Relaxed crystal structures

SrGa2As2O7 (R32), relaxed in r2SCAN:
{"group": "R32", "cell": {"a": 5.26, "c": 24.33}, "sites": [["Sr", "3a", 0, 0, 0], ["Ga", "6c", 0, 0, 0.4275], ["As", "6c", 0, 0, 0.231], ["O", "3b", 0, 0, 0.5], ["O", "18f", 0.0209, 0.4006, 0.9353]]}

SrGa2As2O7 (Pnma), relaxed in r2SCAN:
{"group": "Pnma", "cell": {"a": 8.85, "b": 9.4, "c": 9.205}, "sites": [["Sr", "4c", 0.127, 0.25, 0.0769], ["Ga", "8d", 0.2489, 0.0791, 0.4239], ["As", "8d", 0.0328, 0.0617, 0.6895], ["O", "4c", 0.3421, 0.25, 0.4405], ["O", "8d", 0.0824, 0.0935, 0.302], ["O", "8d", 0.1111, 0.0564, 0.8667], ["O", "8d", 0.1854, 0.516, 0.5899]]}

SrGa2Si2O8 (Pnma), relaxed in r2SCAN:
{"group": "Pnma", "cell": {"a": 9.222, "b": 8.419, "c": 9.36}, "sites": [["Sr", "4c", 0.1035, 0.25, 0.0966], ["Ga", "8d", 0.2319, 0.0607, 0.4198], ["Si", "8d", 0.065, 0.0693, 0.7032], ["O", "4c", 0.3217, 0.25, 0.3984], ["O", "4c", 1.0243, 0.25, 0.6505], ["O", "8d", 0.0749, 0.0469, 0.3014], ["O", "8d", 0.121, 0.0768, 0.8681], ["O", "8d", 0.1899, 0.5059, 0.6004]]}

GaGeO3 (P21/c), relaxed in r2SCAN:
{"group": "P2_1/n", "cell": {"a": 9.969, "b": 8.796, "c": 5.583, "beta": 105.29}, "sites": [["Ga", "4e", 0.0054, 0.9065, 0.2426], ["Ge", "4e", 0.0003, 0.2765, 0.2993], ["Ge", "4e", 0.2937, 0.0996, 0.2322], ["Ga", "4e", 0.7077, 0.0886, 0.2699], ["O", "4e", 0.104, 0.0864, 0.1271], ["O", "4e", 0.9027, 0.0885, 0.3678], ["O", "4e", 0.3549, 0.2808, 0.3266], ["O", "4e", 0.6121, 0.2642, 0.1427], ["O", "4e", 0.3512, 0.057, 0.971], ["O", "4e", 0.6487, 0.0295, 0.532]]}

MgGa2GeO6 (P21/c), relaxed in r2SCAN:
{"group": "P2_1/n", "cell": {"a": 9.542, "b": 8.741, "c": 5.201, "beta": 100.45}, "sites": [["Ga", "4e", -0.0038, 0.9046, 0.2589], ["Mg", "4e", 0.0007, 0.2729, 0.2533], ["Ge", "4e", 0.305, 0.0945, 0.1984], ["Ga", "4e", 0.6978, 0.0943, 0.2985], ["O", "4e", 0.1139, 0.0846, 0.1171], ["O", "4e", 0.8939, 0.0826, 0.3791], ["O", "4e", 0.3832, 0.2517, 0.3754], ["O", "4e", 0.6167, 0.2549, 0.1163], ["O", "4e", 0.3635, 0.0798, 0.8974], ["O", "4e", 0.6363, 0.0702, 0.6173]]}
